Relaxed surfaces of C7Si7F (P-3m1)

Miller indices refer to the conventional cell with roughly a = 3.1 Å, c = 38.6 Å. A slab's termination, or an adsorbate's site, needn't be the most stable one. Unless it was free, the lattice is the bulk crystal's, which may come from another functional.

A (0001) slab (14 C, 2 F and 14 Si atoms), relaxed in r2SCAN+rVV10:
30
Lattice="3.0733 0 0 -1.5367 2.6616 0 0 0 49.9973" pbc="T T F"
F 1.537 0.887 6.866
Si 1.537 0.887 8.447
C 0 1.774 9.049
Si 0 1.774 10.94
C 1.537 0.887 11.574
Si 1.537 0.887 13.462
C 0 1.774 14.095
Si 0 1.774 15.983
C 1.537 0.887 16.616
Si 1.537 0.887 18.505
C 0 1.774 19.137
Si 0 1.774 21.026
C 1.537 0.887 21.659
Si 1.537 0.887 23.541
C 0 0 24.186
C 0 0 25.811
Si 0 1.774 26.456
C 0 1.774 28.338
Si 1.537 0.887 28.971
C 1.537 0.887 30.86
Si 0 1.774 31.493
C 0 1.774 33.381
Si 1.537 0.887 34.014
C 1.537 0.887 35.902
Si 0 1.774 36.535
C 0 1.774 38.423
Si 1.537 0.887 39.058
C 1.537 0.887 40.949
Si 0 1.774 41.55
F 0 1.774 43.131

A (0001) slab (28 C, 4 F and 28 Si atoms), relaxed in r2SCAN+rVV10 with the first 32 atoms held:
60
Lattice="3.0733 0 0 -1.5367 2.6616 0 0 0 88.548" pbc="T T F"
C 0 0 24.186
C 0 0 25.811
Si 0 1.774 26.457
C 0 1.774 28.339
Si 1.537 0.887 28.972
C 1.537 0.887 30.862
Si 0 1.774 31.495
C 0 1.774 33.384
Si 1.537 0.887 34.018
C 1.537 0.887 35.906
Si 0 1.774 36.54
C 0 1.774 38.429
Si 1.537 0.887 39.064
C 1.537 0.887 40.955
Si 0 1.774 41.557
F 0 1.774 43.137
F 1.537 0.887 45.411
Si 1.537 0.887 46.991
C 0 1.774 47.593
Si 0 1.774 49.484
C 1.537 0.887 50.119
Si 1.537 0.887 52.008
C 0 1.774 52.642
Si 0 1.774 54.53
C 1.537 0.887 55.164
Si 1.537 0.887 57.053
C 0 1.774 57.686
Si 0 1.774 59.576
C 1.537 0.887 60.209
Si 1.537 0.887 62.091
C 0 0 62.737
C 0 0 64.362
F 1.537 0.887 6.866
Si 1.537 0.887 8.447
C 0 1.774 9.049
Si 0 1.774 10.94
C 1.537 0.887 11.574
Si 1.537 0.887 13.462
C 0 1.774 14.095
Si 0 1.774 15.983
C 1.537 0.887 16.616
Si 1.537 0.887 18.505
C 0 1.774 19.137
Si 0 1.774 21.026
C 1.537 0.887 21.659
Si 1.537 0.887 23.541
Si 0 1.774 65.007
C 0 1.774 66.889
Si 1.537 0.887 67.522
C 1.537 0.887 69.411
Si 0 1.774 70.043
C 0 1.774 71.932
Si 1.537 0.887 72.565
C 1.537 0.887 74.453
Si 0 1.774 75.086
C 0 1.774 76.974
Si 1.537 0.887 77.608
C 1.537 0.887 79.499
Si 0 1.774 80.101
F 0 1.774 81.682
